Relaxed point defects in VHf3C4 (C2/m)

Each is one defect in a periodic cell, named by the atoms that it adds and removes. Nearby atoms may have rearranged, and its site needn't be the most stable one. Unless it was free, the lattice is the bulk crystal's, which may come from another functional.

Ag in place of one C atom (AgC35Hf27V9), relaxed in r2SCAN:
72
Lattice="-9.646 0 -5.4537 3.3802 -4.8091 10.9075 6.7605 0 21.8149" pbc="T T T"
V -9.636 0 -5.443
C -8.679 0 -3.47
Hf -7.669 0 -1.341
Ag -4.338 0 -0.466
C -6.704 0 0.648
Hf -2.7 0 1.506
C -4.352 -1.625 1.955
Hf -5.752 0 2.643
Hf -5.764 -3.22 2.765
C -1.879 0 3.489
Hf -3.397 -1.609 4.119
C -4.87 -3.203 4.809
C 0.404 -1.617 4.812
C -4.907 0 4.807
V -0.958 -3.131 5.385
V -0.98 0 5.448
V -6.235 -1.539 5.489
C -2.327 -1.589 6.079
Hf -3.852 -3.198 6.779
Hf 1.44 -1.592 6.793
Hf -3.817 0 6.8
C -5.318 -1.599 7.421
C -0.005 0 7.447
C -0.011 -3.192 7.451
Hf -1.439 -1.601 8.172
C 2.44 -1.6 8.914
C -2.886 0 8.89
C -2.837 -3.18 8.952
Hf 1.074 -3.131 9.532
Hf -4.382 -1.574 9.531
Hf 0.962 0 9.555
C -0.572 -1.575 10.283
V -1.896 0 10.927
V -2.075 -2.775 10.963
C 2.039 0 11.545
C 2.021 -3.208 11.558
C -3.336 -1.545 11.565
Hf 0.525 -1.608 12.263
C -0.972 -3.184 12.863
C -0.973 0 12.895
Hf 2.94 -3.198 13.643
Hf 2.898 0 13.646
Hf -2.384 -1.589 13.672
C 1.488 -1.608 14.388
Hf -0.017 -3.2 15.026
Hf -0.01 0 14.999
C 3.785 -3.192 15.719
C -1.49 -1.606 15.717
C 3.794 0 15.707
V 2.423 -1.678 16.293
V -2.854 -3.27 16.396
C 1.053 -3.22 16.987
C 1.012 0 16.964
Hf 4.82 -3.217 17.7
Hf -0.472 -1.612 17.687
Hf 4.818 0 17.718
C -1.938 -3.21 18.328
C 3.369 -1.617 18.358
Hf 1.934 0 18.831
Hf 1.941 -3.208 19.08
C 5.82 -3.209 19.822
C 5.81 0 19.839
C 0.543 -1.629 19.859
Hf -1.002 -3.235 20.438
Hf 4.454 -1.678 20.44
C 2.809 -3.234 21.19
V 1.305 -2.034 21.87
C 0.044 -3.264 22.473
C 5.401 -1.602 22.466
Hf 3.906 -3.202 23.171
Hf 6.32 -1.611 24.551
C 4.868 -3.201 25.295
